Relaxed crystal structures

Sc12Fe12B48F (P2/m), no spin, relaxed in r2SCAN:
{"group": "P2/m", "cell": {"a": 5.765, "b": 9.757, "c": 11.139, "beta": 90.08}, "sites": [["F", "1a", 0, 0, 0], ["Sc", "2m", 0.1491, 0, 0.1649], ["Sc", "2m", 0.6292, 0, 0.35], ["Fe", "2m", 0.1359, 0, 0.4111], ["Fe", "2m", 0.6175, 0, 0.0937], ["Sc", "4o", 0.1289, 0.3342, 0.1521], ["Sc", "4o", 0.629, 0.3336, 0.3502], ["Fe", "4o", 0.1339, 0.3337, 0.4117], ["Fe", "4o", 0.626, 0.3377, 0.0906], ["B", "4o", 0.0234, 0.1688, 0.6922], ["B", "4o", 0.5219, 0.1688, 0.8061], ["B", "4o", 0.1135, 0.1669, 0.5475], ["B", "4o", 0.6153, 0.1704, 0.9531], ["B", "4o", 0.1392, 0.1947, 0.9675], ["B", "4o", 0.6358, 0.1671, 0.5307], ["B", "4o", 0.2107, 0.1679, 0.8157], ["B", "4o", 0.711, 0.1685, 0.6837], ["B", "2n", 0.0239, 0.5, 0.6926], ["B", "2n", 0.5268, 0.5, 0.8056], ["B", "2n", 0.1138, 0.5, 0.5475], ["B", "2n", 0.6155, 0.5, 0.9524], ["B", "2n", 0.1357, 0.5, 0.9682], ["B", "2n", 0.6358, 0.5, 0.5306], ["B", "2n", 0.2138, 0.5, 0.8144], ["B", "2n", 0.7134, 0.5, 0.684]]}

Sc6Fe8Ga2B32O (Cm), no spin, relaxed in r2SCAN:
{"group": "Cm", "cell": {"a": 11.766, "b": 6.421, "c": 11.192, "beta": 90.54}, "sites": [["O", "2a", 0.0246, 0, 0.0641], ["Ga", "4b", 0.0935, 0.2494, 0.1871], ["Sc", "4b", 0.9358, 0.2513, 0.8449], ["Sc", "4b", 0.3133, 0.2492, 0.3569], ["Sc", "4b", 0.1863, 0.2497, 0.6505], ["Fe", "4b", 0.0649, 0.2481, 0.4079], ["Fe", "4b", 0.4329, 0.2501, 0.5886], ["Fe", "4b", 0.8051, 0.2504, 0.0943], ["Fe", "4b", 0.1893, 0.2506, 0.9052], ["B", "2a", 0.0113, 0, 0.6907], ["B", "2a", 0.5124, 0, 0.6921], ["B", "2a", 0.4838, 0, 0.3063], ["B", "2a", 0.9758, 0, 0.3096], ["B", "2a", 0.2634, 0, 0.8036], ["B", "2a", 0.7646, 0, 0.8061], ["B", "2a", 0.2414, 0, 0.1947], ["B", "2a", 0.7296, 0, 0.1996], ["B", "2a", 0.0567, 0, 0.5473], ["B", "2a", 0.5562, 0, 0.5477], ["B", "2a", 0.4428, 0, 0.4521], ["B", "2a", 0.9424, 0, 0.4552], ["B", "2a", 0.316, 0, 0.9464], ["B", "2a", 0.8052, 0, 0.9538], ["B", "2a", 0.21, 0, 0.0384], ["B", "2a", 0.686, 0, 0.0459], ["B", "2a", 0.0911, 0, 0.9581], ["B", "2a", 0.5672, 0, 0.9664], ["B", "2a", 0.4345, 0, 0.0304], ["B", "2a", 0.9062, 0, 0.0572], ["B", "2a", 0.3185, 0, 0.5312], ["B", "2a", 0.8177, 0, 0.5336], ["B", "2a", 0.1811, 0, 0.4701], ["B", "2a", 0.6814, 0, 0.4728], ["B", "2a", 0.1049, 0, 0.8104], ["B", "2a", 0.6077, 0, 0.814], ["B", "2a", 0.3949, 0, 0.1827], ["B", "2a", 0.8717, 0, 0.2025], ["B", "2a", 0.3577, 0, 0.684], ["B", "2a", 0.8571, 0, 0.6855], ["B", "2a", 0.1469, 0, 0.3172], ["B", "2a", 0.6431, 0, 0.3234]]}
